Relaxed surfaces of Ta2B (I4/mcm)

Miller indices refer to the conventional cell with roughly a = 5.8 Å, c = 4.9 Å. A slab's termination, or an adsorbate's site, needn't be the most stable one. Unless it was free, the lattice is the bulk crystal's, which may come from another functional.

A (413) slab (20 B and 40 Ta atoms), relaxed in r2SCAN:
60
Lattice="4.7602 0 0 1.4538 16.124 0 0 0 24.9815" pbc="T T F"
B 4.637 14.288 7.554
Ta 4.247 7.669 7.664
Ta 3.002 0.361 7.777
Ta 1.828 5.905 7.762
Ta 2.13 14.42 7.93
B 1.757 8.099 8.241
Ta 5.341 12.214 8.594
B 4.035 2.317 8.711
Ta 4.174 4.934 8.845
Ta 2.97 10.261 8.786
Ta 1.794 2.947 8.888
B 2.937 12.587 9.254
B 0.763 7.008 9.523
Ta 0.617 0.518 9.592
Ta 5.375 9.404 9.854
Ta 4.319 14.74 9.868
B 3.032 1.175 9.985
Ta 3.085 7.382 10.057
B 1.93 11.507 10.515
Ta 1.731 5.013 10.688
Ta 4.13 3.094 10.901
Ta 1.879 13.85 10.918
Ta 4.263 11.897 11.1
B 4.069 5.461 11.288
B 3.066 15.795 11.743
Ta 2.938 9.549 11.754
Ta 1.721 2.18 11.927
Ta 5.349 7.528 11.947
Ta 4.021 0.252 12.084
B 5.287 9.928 12.338
B 2.99 4.293 12.643
Ta 4.257 13.969 12.898
Ta 2.928 6.693 13.035
Ta 1.797 12.041 13.055
Ta 0.579 4.672 13.227
B 1.905 14.55 13.238
B 4.208 8.76 13.693
Ta 4.015 2.324 13.882
Ta 1.639 0.372 14.064
Ta 4.148 11.127 14.08
Ta 1.787 9.208 14.294
B 1.587 2.714 14.467
Ta 5.193 6.839 14.925
B 5.246 13.046 14.996
Ta 2.903 4.817 15.127
Ta 5.413 15.605 15.113
Ta 2.9 13.703 15.389
B 2.755 7.213 15.459
B 0.581 1.634 15.727
Ta 4.103 9.287 16.136
Ta 1.724 11.274 16.093
Ta 0.548 3.96 16.196
B 4.243 11.904 16.271
Ta 2.936 2.008 16.388
B 1.76 6.122 16.74
Ta 2.841 15.925 17.052
Ta 1.69 8.316 17.22
Ta 5.276 13.86 17.205
Ta 4.031 6.552 17.317
B 5.094 16.057 17.428
